Relaxed structures from a DFT study of the surface groups on amorphous SiO2 with 4.1 OH per nm²

They can include metastable forms, forms that only their symmetry keeps from distorting, and reference structures, such as a clean host or a free molecule. Many lattices were held, and may come from another functional. Learned potentials proposed many of the starting structures, and made any amorphous part.

A slab (12 H, 60 O and 29 Si atoms), relaxed in HSE06-D3(BJ) with the first 34 atoms held:
101
Lattice="12.0482 0 0 -0.1842 12.0409 0 0 0 21" pbc="T T F"
H 6.495 8.504 4.75
H 5.891 4.253 4.939
H 1.397 2.37 4.971
H 11.44 11.547 4.986
O 0.269 11.59 5.368
O 0.771 2.226 5.683
O 8.161 3.645 5.842
H 10.633 4.226 5.962
Si 6.606 3.958 6.186
Si 6.571 8.685 6.199
Si 0.771 0.764 6.404
O 7.192 10.182 6.494
H 2.94 4.14 6.634
Si 9.444 3.98 6.777
O 7.549 7.546 6.842
O 5.076 8.57 6.836
O 5.941 2.668 6.897
O 2.237 0.405 6.96
O 6.488 5.182 7.231
O 9.145 0.083 7.454
O 11.695 0.874 7.534
O 9.067 5.368 7.56
O 3.884 10.753 7.625
O 9.703 2.679 7.701
Si 7.654 6.183 7.718
Si 7.948 10.878 7.75
Si 3.326 0.06 8.097
Si 10.2 1.178 8.051
Si 4.285 9.267 8.062
O 8.806 9.659 8.397
O 2.967 8.441 8.585
O 6.863 11.426 8.851
O 5.329 9.28 9.312
O 2.308 11.819 9.435
Si 3.016 4.295 8.078
O 3.016 5.89 8.196
O 4.469 1.165 8.402
Si 5.363 2.513 8.416
O 4.383 3.744 8.729
O 1.813 3.596 8.908
O 7.327 6.419 9.283
Si 2.854 7.016 9.308
O 10.344 1.099 9.648
O 6.516 2.616 9.561
O 1.408 6.774 10.002
Si 9.188 9.473 9.964
O 11.722 3.276 10.276
O 4.13 7.028 10.315
O 10.671 9.996 10.252
Si 1.287 3.307 10.411
O 9.029 3.18 10.511
O 8.986 7.965 10.465
Si 7.105 11.489 10.452
Si 10.441 2.372 10.647
Si 7.647 7.082 10.713
Si 4.954 8.399 10.652
O 7.959 0.86 10.776
Si 7.601 2.429 10.753
O 8.174 10.361 10.848
Si 2.005 0.281 10.886
O 1.935 1.914 10.964
O 0.332 11.777 11.103
O 6.394 7.987 11.233
O 1.667 4.569 11.39
Si 1.167 6.122 11.468
O 5.87 11.317 11.476
O 3.962 9.259 11.583
Si 11.421 10.579 11.554
O 7.933 6.054 11.917
O 2.757 11.621 12.009
O 10.721 1.846 12.136
O 11.703 6.152 12.064
O 0.215 9.319 12.107
O 7.135 2.753 12.265
O 1.948 7.175 12.436
O 10.374 11.24 12.624
Si 3.367 10.276 12.689
Si 1.164 8.454 13.096
Si 5.951 11.271 13.124
Si 10.312 0.719 13.206
H 8.005 10.409 13.27
Si 8.24 6.446 13.476
O 9.703 7.172 13.497
O 8.76 0.952 13.56
Si 7.388 1.85 13.618
Si 11.196 6.6 13.558
O 2.277 9.494 13.609
O 7.122 10.254 13.617
O 6.24 0.721 13.688
O 4.565 10.678 13.672
H 7.033 8.316 13.912
O 7.122 7.38 14.136
O 0.148 7.749 14.15
O 8.368 5.09 14.364
O 11.279 0.981 14.476
O 11.131 5.298 14.537
H 11.854 4.672 14.581
H 9.277 4.918 14.653
H 7.547 3.691 14.815
O 7.3 2.754 14.925
H 11.191 0.431 15.253
